Relaxed structures from a DFT study of one triplet O2 molecule in phosphosilicate glass with one P to eight Si (modelled as Si32P4O74)

They can include metastable forms, forms that only their symmetry keeps from distorting, and reference structures, such as a clean host or a free molecule. Many lattices were held, and may come from another functional. Learned potentials proposed many of the starting structures, and made any amorphous part.

A cell of the film with one added O2 (76 O, 4 P and 32 Si atoms, net moment 2 μB), relaxed in r2SCAN+rVV10:
112
Lattice="11.5615 0.1275 0.0346 0.1273 11.7925 -0.2104 0.0342 -0.2102 11.7808" pbc="T T T"
O 4.902 10.456 0.221
O 9.398 8.373 0.294
O 9.941 3.719 0.354
O 1.758 10.715 0.876
O 3.681 3.722 1.298
O 11.048 6.629 1.311
O 1.547 5.238 1.544
O 5.724 8.21 1.606
Si 5.039 9.685 1.606
Si 9.782 7.633 1.672
Si 9.825 3.52 1.947
Si 3.059 4.97 2.147
O 3.906 6.342 2.06
O 8.622 6.687 2.235
O 3.584 9.433 2.262
O 10.013 2.004 2.427
O 8.37 4.063 2.381
P 0.268 5.663 2.353
Si 2.197 10.255 2.352
O 5.94 10.752 2.461
O 11.019 4.447 2.556
Si 5.281 6.99 2.61
O 6.309 5.744 2.653
O 10.159 8.649 2.83
O 10.578 11.24 2.778
Si 7.865 5.484 2.983
O 1.013 9.384 2.981
O 2.534 11.533 3.267
Si 11.036 9.825 3.44
Si 10.373 0.935 3.594
O 0.493 6.337 3.622
O 2.892 4.639 3.701
O 8.063 10.14 3.745
P 6.759 10.789 3.78
O 0.27 1.154 4.145
O 5.214 7.644 4.1
O 6.67 0.535 4.316
O 2.706 2.178 4.255
Si 1.83 0.851 4.47
O 8.131 5.404 4.574
O 9.255 1.029 4.767
Si 2.382 3.641 4.847
O 5.775 10.173 4.832
O 10.978 9.968 5.053
O 7.475 2.921 5.229
Si 7.755 1.337 5.25
O 0.824 3.717 5.257
Si 5.569 8.621 5.336
Si 8.321 4.245 5.699
O 9.874 3.84 5.812
O 1.809 9.108 5.784
O 1.979 0.424 6.02
O 2.882 6.597 6.142
O 6.89 8.126 6.107
O 3.228 3.954 6.183
Si 0.353 9.613 6.317
Si 11.31 3.46 6.444
O 4.348 8.734 6.365
Si 2.853 8.164 6.569
O 7.419 0.739 6.753
O 4.576 1.189 6.808
O 11.495 1.92 6.917
Si 3.544 5.339 6.93
O 5.153 5.46 6.98
O 7.706 4.827 7.069
O 0.396 10.968 7.227
Si 0.98 0.631 7.288
O 11.378 8.562 7.29
O 4.576 0.096 7.358
O 9.055 7.547 7.473
Si 7.524 8.01 7.587
O 11.619 4.354 7.745
Si 6.456 5.377 7.922
O 8.901 2.337 7.975
P 7.885 1.306 8.14
O 2.452 8.256 8.118
Si 10.384 7.872 8.322
O 2.953 5.31 8.416
O 6.746 6.879 8.449
O 7.459 9.41 8.361
O 1.836 1.057 8.604
O 8.232 0.028 8.945
O 6.6 1.854 8.883
O 10.979 6.535 8.961
O 6.205 4.441 9.211
Si 11.3 4.984 9.173
Si 7.565 10.579 9.448
O 10.109 8.846 9.569
Si 2.665 8.455 9.686
O 6.066 11.005 9.803
O 10.004 4.266 9.858
Si 2.494 5.467 9.944
O 4.155 9.069 9.87
Si 6.533 3.078 9.988
O 1.031 4.779 10.108
O 3.609 11.626 10.101
Si 2.247 0.862 10.161
O 1.539 9.441 10.274
O 10.051 1.72 10.384
O 2.503 7.016 10.401
Si 4.683 10.49 10.434
P 9.543 3.038 10.712
O 7.967 3.185 10.759
O 8.355 10.202 10.805
O 0.971 0.228 10.919
O 2.749 2.228 10.878
O 3.577 4.717 10.855
Si 9.731 9.372 11.039
O 5.355 2.78 11.052
Si 0.923 10.531 11.303
Si 3.849 3.257 11.473
O 10.936 10.286 11.604

A cell of the film with one added O2 (76 O, 4 P and 32 Si atoms, net moment 2 μB), relaxed in r2SCAN+rVV10:
112
Lattice="11.5615 0.1275 0.0346 0.1273 11.7925 -0.2104 0.0342 -0.2102 11.7808" pbc="T T T"
O 4.946 10.467 0.185
O 9.356 8.382 0.308
O 9.863 3.729 0.385
O 1.668 10.748 0.837
O 0.703 2.419 0.907
O 3.639 3.726 1.272
O 11.006 6.641 1.327
O 1.503 1.841 1.631
O 1.489 5.224 1.553
O 5.681 8.208 1.594
Si 4.99 9.681 1.572
Si 9.732 7.636 1.685
Si 9.758 3.529 1.981
O 3.859 6.338 2.047
Si 3.013 4.964 2.134
O 3.504 9.413 2.142
O 8.57 6.685 2.235
Si 2.134 10.252 2.293
O 8.295 4.065 2.399
P 0.221 5.671 2.369
O 9.94 2.02 2.495
O 5.811 10.75 2.497
O 10.938 4.477 2.59
Si 5.224 7.001 2.607
O 6.256 5.76 2.693
O 10.521 11.236 2.781
O 10.104 8.64 2.854
O 0.96 9.377 2.935
Si 7.814 5.493 3.002
O 2.501 11.503 3.237
Si 10.997 9.821 3.434
Si 10.324 0.921 3.627
O 0.472 6.345 3.632
O 2.86 4.617 3.685
O 7.986 10.119 3.673
P 6.693 10.781 3.774
O 5.132 7.684 4.083
O 0.234 1.112 4.167
O 2.674 2.155 4.235
O 6.631 0.527 4.301
Si 1.808 0.819 4.449
O 8.108 5.405 4.589
O 9.213 0.987 4.811
Si 2.359 3.617 4.833
O 5.761 10.176 4.879
O 10.976 9.962 5.048
O 7.447 2.911 5.208
Si 7.704 1.324 5.251
O 0.805 3.702 5.259
Si 5.543 8.613 5.338
Si 8.296 4.226 5.695
O 9.848 3.804 5.796
O 1.802 9.073 5.777
O 2.002 0.394 5.995
O 2.877 6.571 6.131
O 6.876 8.066 6.057
O 3.227 3.925 6.155
Si 0.352 9.594 6.309
Si 11.283 3.421 6.432
O 4.343 8.708 6.396
Si 2.844 8.133 6.573
O 7.318 0.745 6.749
O 11.488 1.877 6.888
Si 3.518 5.305 6.922
O 5.122 5.432 7.014
O 7.678 4.793 7.071
O 0.419 10.947 7.219
Si 0.996 0.61 7.255
O 11.358 8.559 7.29
O 9.062 7.473 7.426
Si 7.538 7.968 7.527
O 11.561 4.288 7.753
Si 6.441 5.362 7.932
O 8.852 2.316 7.962
P 7.82 1.301 8.128
O 2.43 8.219 8.119
Si 10.372 7.826 8.299
O 7.514 9.395 8.254
O 2.874 5.263 8.386
O 6.748 6.873 8.426
O 1.872 1.061 8.546
O 8.181 0.028 8.933
O 6.542 1.854 8.877
O 11.005 6.501 8.929
O 6.205 4.447 9.24
Si 11.263 4.943 9.172
Si 7.536 10.533 9.376
O 10.056 8.768 9.56
Si 2.611 8.39 9.694
O 6.012 10.899 9.679
O 9.947 4.285 9.883
Si 2.442 5.405 9.923
O 4.103 8.979 9.928
Si 6.51 3.067 9.995
O 3.585 11.547 10.044
Si 2.256 0.818 10.1
O 0.99 4.699 10.11
O 1.479 9.371 10.275
O 10.082 1.747 10.397
O 2.428 6.948 10.391
Si 4.661 10.421 10.399
P 9.518 3.04 10.732
O 8.294 10.155 10.749
O 0.95 0.176 10.799
O 2.782 2.163 10.838
O 7.943 3.133 10.76
O 3.553 4.671 10.808
Si 9.677 9.344 11.01
O 5.35 2.768 11.074
Si 0.865 10.512 11.244
Si 3.833 3.228 11.456
O 10.87 10.298 11.535
